Relaxed crystal structures

IrS2 (Pa-3), relaxed in r2SCAN:
{"group": "Pa-3", "cell": {"a": 5.719}, "sites": [["Ir", "4a", 0, 0, 0], ["S", "8c", 0.3665, 0.3665, 0.3665]]}

IrP2 (Pa-3), relaxed in r2SCAN:
{"group": "Pa-3", "cell": {"a": 5.691}, "sites": [["Ir", "4a", 0, 0, 0], ["P", "8c", 0.3892, 0.3892, 0.3892]]}
